Relaxed point defects in OsFeZn2Ni12 (P4/mmm)

Each is one defect in a periodic cell, named by the atoms that it adds and removes. Nearby atoms may have rearranged, and its site needn't be the most stable one. Unless it was free, the lattice is the bulk crystal's, which may come from another functional.

One interstitial H atom (Fe4HNi48Os4Zn8, net moment 44.7 μB), relaxed in r2SCAN with the lattice free:
65
Lattice="-5.0108 -5.0089 -7.1066 0 -10.0178 0 -10.0216 0 0" pbc="T T T"
Ni -11.256 -11.296 -5.32
Ni -8.761 -11.279 -5.319
Ni -6.271 -11.279 -5.319
Ni -3.776 -11.296 -5.32
H -12.527 -10.022 -5.298
Ni -8.761 -8.766 -5.319
Ni -6.271 -8.766 -5.319
Ni -11.256 -8.748 -5.32
Ni -3.776 -8.748 -5.32
Ni -11.279 -6.267 -5.319
Ni -8.763 -6.271 -5.32
Ni -6.269 -6.271 -5.32
Ni -3.753 -6.267 -5.319
Ni -11.279 -3.76 -5.319
Ni -8.763 -3.756 -5.32
Ni -6.269 -3.756 -5.32
Ni -3.753 -3.76 -5.319
Zn -10.016 -10.022 -3.551
Ni -7.516 -10.022 -3.555
Zn -5.016 -10.022 -3.551
Ni -10.017 -7.516 -3.554
Fe -7.516 -7.518 -3.557
Ni -5.015 -7.516 -3.554
Ni -12.527 -5.013 -3.557
Zn -10.02 -5.013 -3.557
Ni -7.516 -5.013 -3.558
Zn -5.012 -5.013 -3.557
Ni -10.017 -2.511 -3.554
Fe -7.516 -2.509 -3.557
Ni -5.015 -2.511 -3.554
Ni -2.505 -10.022 -3.523
Fe -2.505 -7.505 -3.55
Fe -2.505 -2.522 -3.55
Ni -8.762 -11.279 -1.793
Ni -6.27 -11.279 -1.793
Ni -11.277 -8.763 -1.79
Ni -8.762 -8.765 -1.793
Ni -6.27 -8.765 -1.793
Ni -3.755 -8.763 -1.79
Ni -11.281 -6.271 -1.797
Ni -8.765 -6.272 -1.795
Ni -6.267 -6.272 -1.795
Ni -3.751 -6.271 -1.797
Ni -11.281 -3.755 -1.797
Ni -8.765 -3.755 -1.795
Ni -6.267 -3.755 -1.795
Ni -3.751 -3.755 -1.797
Ni -11.277 -1.264 -1.79
Ni -3.755 -1.264 -1.79
Ni -10.023 -7.518 -0.005
Zn -7.516 -7.521 -0.004
Ni -5.009 -7.518 -0.005
Zn -2.505 -7.517 -0.003
Ni -7.516 -5.013 -0.03
Os -4.995 -5.013 -0.018
Ni -2.505 -5.013 -0.006
Os -0.016 -5.013 -0.018
Ni -10.023 -2.509 -0.005
Zn -7.516 -2.506 -0.004
Ni -5.009 -2.509 -0.005
Zn -2.505 -2.51 -0.003
Os -10.02 -0.004 -0.003
Ni -7.516 -0.004 -0.004
Os -5.012 -0.004 -0.003
Ni -2.505 -0.004 -0.003
